Relaxed point defects in SnGe4O9 (C2)

Each is one defect in a periodic cell, named by the atoms that it adds and removes. Nearby atoms may have rearranged, and its site needn't be the most stable one. Unless it was free, the lattice is the bulk crystal's, which may come from another functional.

As in place of one Sn atom (AsGe20O45Sn4, charge +1), loosely relaxed in r2SCAN:
70
Lattice="0.254 -5.7523 -8.4345 0.254 5.7523 -8.4345 9.3578 0 -4.1571" pbc="T T T"
O 8.951 -1.968 -17.473
O 5.348 1.032 -17.36
Sn 7.948 -0.139 -16.716
As 1.091 -0.301 -16.566
O 2.824 0.785 -16.442
O 6.826 -1.977 -16.141
Ge 5.187 -2.196 -15.469
Ge 8.919 3.43 -15.477
O 8.68 -3.625 -15.181
O 4.629 2.071 -15.128
O 1.748 -0.731 -14.862
O 9.168 -0.874 -14.654
O 4.705 -0.652 -14.729
Ge 3.333 0.545 -14.718
O 1.67 2.064 -14.361
O 8.826 2.219 -14.214
Ge 8.592 -2.421 -13.922
O 6.979 -2.013 -13.258
O 3.474 0.908 -13.004
Ge 5.853 -3.482 -12.709
O 2.238 -2.67 -12.721
O 6.083 2.974 -12.733
Sn 5.904 -0.106 -12.573
O 9.51 -2.972 -12.52
Ge 9.581 2.192 -12.53
Ge 2.264 2.264 -12.546
O 4.847 -1.98 -11.965
O 8.353 0.942 -11.987
O 0.967 1.001 -12.05
O 8.668 3.752 -11.873
Ge 3.202 -2.22 -11.339
Ge 6.98 3.491 -11.296
O 6.548 -3.7 -10.909
O 3.081 2.241 -10.88
Ge 5.115 -5.363 -10.565
O 3.59 5.058 -10.576
O 7.123 -0.897 -10.481
O 2.771 -0.709 -10.53
Ge 8.6 0.129 -10.451
Ge 1.243 0.226 -10.495
O 6.511 5.034 -10.534
O 2.996 -3.529 -10.188
O 6.708 2.267 -10.076
Ge 3.074 3.574 -9.769
Ge 6.586 -2.409 -9.701
O 4.985 -2.011 -9.022
O 1.506 1.008 -8.952
O 8.858 1.047 -8.996
O 1.458 3.993 -9.016
Ge 3.816 -3.446 -8.551
O 7.645 -2.876 -8.379
Ge 7.577 2.259 -8.423
O 3.986 3.017 -8.403
Sn 4.024 -0.009 -8.337
O 2.777 -2.012 -7.867
O 6.351 0.956 -7.863
Ge 1.217 -2.376 -7.102
O 1.213 2.221 -6.807
O 5.245 -0.884 -6.385
O 0.697 -0.903 -6.288
O 8.202 -0.778 -6.34
Ge 6.744 0.211 -6.305
O 4.706 2.271 -5.885
Ge 0.923 3.45 -5.613
Ge 4.661 -2.326 -5.526
O 3.103 -1.973 -4.766
O 6.852 1.011 -4.763
Sn 2.137 -0.033 -4.07
O 4.357 0.981 -3.719
O 0.925 -2.026 -3.566

As in place of one Sn atom (AsGe20O45Sn4, charge -1), loosely relaxed in r2SCAN:
70
Lattice="0.254 -5.7523 -8.4345 0.254 5.7523 -8.4345 9.3578 0 -4.1571" pbc="T T T"
As 9.182 0.034 -20.408
Sn 8.247 0.296 -17.68
O 8.954 -2.029 -17.514
O 5.467 1.04 -17.388
O 2.988 1.017 -16.261
O 6.789 -1.999 -16.239
Ge 5.255 -2.365 -15.504
Ge 8.901 3.477 -15.454
O 5.145 2.29 -15.204
Ge 3.167 0.159 -14.763
O 9.275 -1.002 -14.721
O 4.635 -0.907 -14.675
O 1.687 -0.823 -14.678
O 8.632 2.239 -14.261
Ge 8.636 -2.413 -13.92
O 7.057 -2.028 -13.2
O 3.516 0.964 -13.234
O 2.26 -2.879 -12.669
Sn 5.902 -0.079 -12.72
O 5.88 2.935 -12.664
Ge 2.295 2.233 -12.616
Ge 5.984 -3.504 -12.539
O 9.596 -2.965 -12.546
O 1.034 0.992 -12.056
O 8.33 1.075 -12.072
O 4.886 -2.021 -11.989
O 8.42 3.914 -11.969
Ge 3.268 -2.365 -11.32
Ge 6.811 3.458 -11.29
O 3.23 2.216 -11.002
O 6.832 -3.518 -10.887
O 2.82 -0.798 -10.625
Ge 1.284 0.112 -10.563
Ge 4.778 -5.485 -10.455
O 7.128 -0.706 -10.529
Ge 8.641 0.284 -10.538
O 3.349 4.963 -10.483
O 6.238 4.958 -10.537
O 3.142 -3.587 -10.076
O 6.693 2.191 -10.112
Ge 6.662 -2.217 -9.721
Ge 2.9 3.379 -9.732
O 1.283 3.684 -9.144
O 5.044 -1.933 -9.045
O 1.474 0.956 -9.049
O 8.857 1.07 -8.983
O 7.773 -2.753 -8.484
Ge 0.268 2.272 -8.534
Ge 7.542 2.32 -8.46
Ge 3.967 -3.468 -8.373
Sn 4.106 -0.028 -8.312
O 3.857 2.907 -8.32
O 6.34 0.935 -7.956
O 2.867 -1.996 -7.759
Ge 1.265 -2.372 -7.08
O 1.061 2.161 -6.83
O 8.206 2.023 -6.654
O 8.14 -0.705 -6.463
O 0.7 -0.827 -6.352
O 5.221 -0.659 -6.273
Ge 6.774 0.409 -6.309
O 5.104 2.07 -5.871
O 1.12 -3.583 -5.827
Ge 4.686 -2.212 -5.578
Ge 0.949 3.349 -5.56
O 3.046 -1.972 -4.895
O 6.979 0.822 -4.553
Sn 1.903 -0.178 -4.146
O 4.419 1.037 -3.601
O 0.945 -2.039 -3.525

As in place of one Sn atom (AsGe20O45Sn4, atomic moments summing to 0.6 μB), loosely relaxed in r2SCAN:
70
Lattice="0.254 -5.7523 -8.4345 0.254 5.7523 -8.4345 9.3578 0 -4.1571" pbc="T T T"
As 9.125 0.051 -20.563
O 8.951 -2.027 -17.481
O 5.521 0.988 -17.337
Sn 7.82 -0.011 -17.006
O 6.793 -1.956 -16.26
O 3.03 1.014 -16.265
Ge 5.24 -2.349 -15.508
Ge 8.891 3.5 -15.454
O 5.198 2.294 -15.176
O 9.191 -0.924 -14.768
Ge 3.167 0.166 -14.752
O 4.652 -0.89 -14.678
O 1.695 -0.821 -14.702
O 8.645 2.251 -14.261
Ge 8.64 -2.375 -13.943
O 7.079 -1.994 -13.191
O 3.513 0.969 -13.224
O 2.236 -2.9 -12.662
Sn 5.909 -0.038 -12.659
Ge 2.267 2.231 -12.635
O 5.86 2.995 -12.631
Ge 6.011 -3.466 -12.538
O 1.022 0.975 -12.076
O 8.33 1.065 -12.096
O 4.879 -2.015 -12.017
O 8.389 4.01 -11.986
Ge 3.285 -2.418 -11.333
Ge 6.793 3.536 -11.272
O 3.176 2.205 -10.995
O 6.859 -3.52 -10.909
O 2.761 -0.903 -10.575
Ge 1.292 0.11 -10.586
Ge 8.671 0.28 -10.563
Ge 4.756 -5.406 -10.463
O 7.156 -0.712 -10.517
O 3.381 4.968 -10.506
O 6.266 5.029 -10.473
O 3.289 -3.684 -10.105
O 6.738 2.231 -10.131
Ge 6.703 -2.238 -9.724
Ge 2.907 3.405 -9.746
O 5.069 -1.966 -9.065
O 1.285 3.688 -9.133
O 1.476 0.911 -9.044
O 8.873 1.033 -8.987
Ge 0.292 2.239 -8.555
O 0.324 -2.938 -8.484
Ge 7.576 2.279 -8.48
O 7.72 -2.802 -8.425
Sn 4.067 -0.078 -8.384
Ge 4.028 -3.48 -8.34
O 3.87 2.916 -8.334
O 6.337 0.961 -7.992
O 2.909 -2.016 -7.77
Ge 1.29 -2.381 -7.108
O 1 2.172 -6.82
O 8.195 2.057 -6.671
O 0.735 -0.824 -6.391
O 8.111 -0.692 -6.427
O 5.187 -0.642 -6.294
Ge 6.717 0.422 -6.342
O 1.126 -3.589 -5.862
O 5.188 2.079 -5.895
Ge 4.681 -2.194 -5.572
Ge 0.952 3.383 -5.56
O 3.034 -1.983 -4.908
O 7.007 0.817 -4.582
Sn 1.903 -0.187 -4.203
O 0.922 -2.023 -3.551
O 4.473 1.035 -3.649

As in place of one Sn atom (AsGe20O45Sn4, charge +1), loosely relaxed in HSE06:
70
Lattice="0.254 -5.7523 -8.4345 0.254 5.7523 -8.4345 9.3578 0 -4.1571" pbc="T T T"
O 8.964 -1.968 -17.479
O 5.322 1.034 -17.369
Sn 7.961 -0.153 -16.736
As 1.192 -0.222 -16.552
O 2.835 0.792 -16.428
O 6.827 -1.974 -16.149
Ge 5.194 -2.184 -15.48
Ge 8.909 3.423 -15.479
O 8.694 -3.589 -15.189
O 4.613 2.076 -15.12
O 1.789 -0.733 -14.868
O 4.736 -0.637 -14.738
Ge 3.409 0.596 -14.711
O 9.156 -0.854 -14.632
O 1.69 2.069 -14.368
O 8.819 2.233 -14.207
Ge 8.601 -2.407 -13.922
O 7.002 -2.026 -13.223
O 3.47 0.919 -12.995
Ge 5.853 -3.485 -12.715
O 2.235 -2.664 -12.75
O 6.033 2.947 -12.696
O 9.551 -2.957 -12.548
Sn 5.931 -0.128 -12.547
Ge 9.523 2.161 -12.512
Ge 2.251 2.26 -12.541
O 4.838 -1.978 -11.974
O 8.343 0.88 -11.979
O 0.97 0.998 -12.042
O 8.624 3.697 -11.881
Ge 3.19 -2.215 -11.373
Ge 6.966 3.474 -11.282
O 6.529 -3.702 -10.905
O 3.047 2.263 -10.871
Ge 5.122 -5.355 -10.577
O 3.623 5.045 -10.598
O 2.74 -0.731 -10.529
Ge 1.234 0.232 -10.489
O 6.497 5.022 -10.543
O 7.133 -0.923 -10.447
Ge 8.602 0.105 -10.43
O 3.018 -3.518 -10.214
O 6.719 2.256 -10.057
Ge 3.072 3.591 -9.763
Ge 6.594 -2.432 -9.686
O 5.002 -2.013 -9.008
O 1.482 1.024 -8.956
O 8.841 1.017 -8.978
O 1.499 4.09 -9.031
Ge 3.819 -3.424 -8.584
O 7.638 -2.916 -8.368
Ge 7.581 2.249 -8.411
O 3.988 3.029 -8.405
Sn 4.032 -0.008 -8.341
O 2.784 -2.024 -7.876
O 6.34 0.966 -7.838
Ge 1.227 -2.38 -7.105
O 1.174 2.218 -6.811
O 5.235 -0.907 -6.372
O 8.172 -0.781 -6.398
O 0.7 -0.913 -6.304
Ge 6.721 0.193 -6.301
O 4.725 2.296 -5.891
Ge 0.923 3.472 -5.641
Ge 4.647 -2.33 -5.498
O 3.089 -1.974 -4.767
O 6.835 1.004 -4.774
Sn 2.129 -0.043 -4.055
O 4.362 0.988 -3.723
O 0.9 -2.036 -3.588

As in place of one Sn atom (AsGe20O45Sn4, atomic moments summing to 0.6 μB), loosely relaxed in HSE06:
70
Lattice="0.254 -5.7523 -8.4345 0.254 5.7523 -8.4345 9.3578 0 -4.1571" pbc="T T T"
O 8.957 -2.033 -17.463
O 5.505 0.988 -17.332
Sn 7.799 -0.039 -16.979
O 6.789 -1.969 -16.257
O 3.033 1.017 -16.258
Ge 5.234 -2.357 -15.511
Ge 8.894 3.494 -15.46
O 5.161 2.294 -15.162
Ge 3.168 0.176 -14.751
O 4.649 -0.894 -14.695
O 9.194 -0.929 -14.744
O 1.706 -0.813 -14.686
O 8.676 2.253 -14.262
Ge 8.639 -2.384 -13.937
O 7.076 -2.016 -13.188
O 3.509 0.967 -13.22
O 2.229 -2.894 -12.663
Sn 5.903 -0.058 -12.661
Ge 2.272 2.235 -12.635
O 5.869 3.004 -12.627
Ge 5.993 -3.469 -12.539
As 8.83 -5.67 -12.142
O 1.033 0.974 -12.072
O 8.349 1.067 -12.096
O 4.863 -2.021 -12.031
O 8.367 4.061 -11.987
Ge 3.273 -2.413 -11.339
Ge 6.799 3.544 -11.271
O 3.162 2.221 -10.997
O 6.814 -3.529 -10.905
O 2.759 -0.902 -10.585
Ge 1.292 0.111 -10.587
Ge 8.662 0.275 -10.567
Ge 4.769 -5.4 -10.462
O 7.164 -0.735 -10.524
O 3.394 4.977 -10.491
O 6.261 5.023 -10.461
O 3.309 -3.668 -10.11
O 6.756 2.239 -10.14
Ge 6.7 -2.249 -9.72
Ge 2.916 3.416 -9.746
O 5.075 -1.968 -9.057
O 1.304 3.671 -9.125
O 1.486 0.896 -9.045
O 8.864 1.019 -8.997
Ge 0.318 2.227 -8.559
O 0.316 -2.933 -8.477
Ge 7.583 2.272 -8.487
O 7.712 -2.807 -8.42
Sn 4.072 -0.085 -8.382
O 3.896 2.91 -8.356
Ge 4.019 -3.478 -8.335
O 6.345 0.965 -7.991
O 2.897 -2.015 -7.787
Ge 1.287 -2.373 -7.111
O 0.994 2.201 -6.821
O 8.191 2.065 -6.675
O 0.726 -0.821 -6.413
O 8.109 -0.7 -6.445
Ge 6.727 0.413 -6.356
O 5.211 -0.656 -6.292
O 1.153 -3.568 -5.859
O 5.18 2.083 -5.894
Ge 4.683 -2.193 -5.562
Ge 0.953 3.401 -5.56
O 3.047 -1.97 -4.894
O 7.013 0.816 -4.596
Sn 1.902 -0.186 -4.188
O 4.48 1.015 -3.652
O 0.916 -2.02 -3.56

As in place of one Sn atom (AsGe20O45Sn4, charge -1), loosely relaxed in HSE06:
70
Lattice="0.254 -5.7523 -8.4345 0.254 5.7523 -8.4345 9.3578 0 -4.1571" pbc="T T T"
As 9.161 0.034 -20.413
Sn 8.254 0.284 -17.689
O 8.961 -2.037 -17.502
O 5.449 1.042 -17.391
O 2.993 1.014 -16.261
O 6.788 -2.022 -16.235
Ge 5.252 -2.373 -15.506
Ge 8.903 3.478 -15.454
O 5.114 2.293 -15.2
Ge 3.168 0.166 -14.766
O 9.266 -0.994 -14.702
O 4.63 -0.91 -14.693
O 1.688 -0.814 -14.671
O 8.66 2.24 -14.264
Ge 8.634 -2.41 -13.917
O 7.056 -2.038 -13.195
O 3.504 0.965 -13.238
O 2.252 -2.875 -12.667
Sn 5.904 -0.101 -12.727
O 5.887 2.934 -12.665
Ge 2.293 2.236 -12.623
Ge 5.976 -3.506 -12.536
O 9.598 -2.944 -12.549
O 1.038 0.986 -12.064
O 8.343 1.077 -12.07
O 4.875 -2.027 -12.004
O 8.409 3.936 -11.967
Ge 3.262 -2.357 -11.325
Ge 6.815 3.455 -11.292
O 3.196 2.217 -11
O 6.807 -3.519 -10.88
O 2.806 -0.798 -10.641
Ge 1.28 0.116 -10.567
Ge 4.794 -5.486 -10.457
O 7.139 -0.721 -10.524
Ge 8.634 0.288 -10.537
O 6.237 4.946 -10.535
O 3.367 4.961 -10.476
O 3.145 -3.564 -10.076
O 6.716 2.191 -10.12
Ge 6.66 -2.222 -9.714
Ge 2.907 3.385 -9.734
O 1.296 3.667 -9.142
O 5.051 -1.934 -9.042
O 1.467 0.935 -9.046
O 8.849 1.055 -8.982
O 7.751 -2.759 -8.465
Ge 0.285 2.264 -8.537
Ge 7.545 2.314 -8.463
Ge 3.955 -3.466 -8.375
Sn 4.128 -0.038 -8.3
O 3.877 2.904 -8.337
O 6.345 0.937 -7.943
O 2.859 -1.995 -7.768
Ge 1.261 -2.356 -7.086
O 1.049 2.185 -6.827
O 8.197 2.033 -6.649
O 8.144 -0.709 -6.465
O 0.695 -0.815 -6.372
O 5.251 -0.676 -6.264
Ge 6.792 0.41 -6.308
O 5.093 2.082 -5.862
O 1.131 -3.56 -5.832
Ge 4.688 -2.217 -5.573
Ge 0.953 3.365 -5.558
O 3.06 -1.97 -4.879
O 6.982 0.828 -4.556
Sn 1.904 -0.182 -4.137
O 4.425 1.029 -3.595
O 0.934 -2.035 -3.538
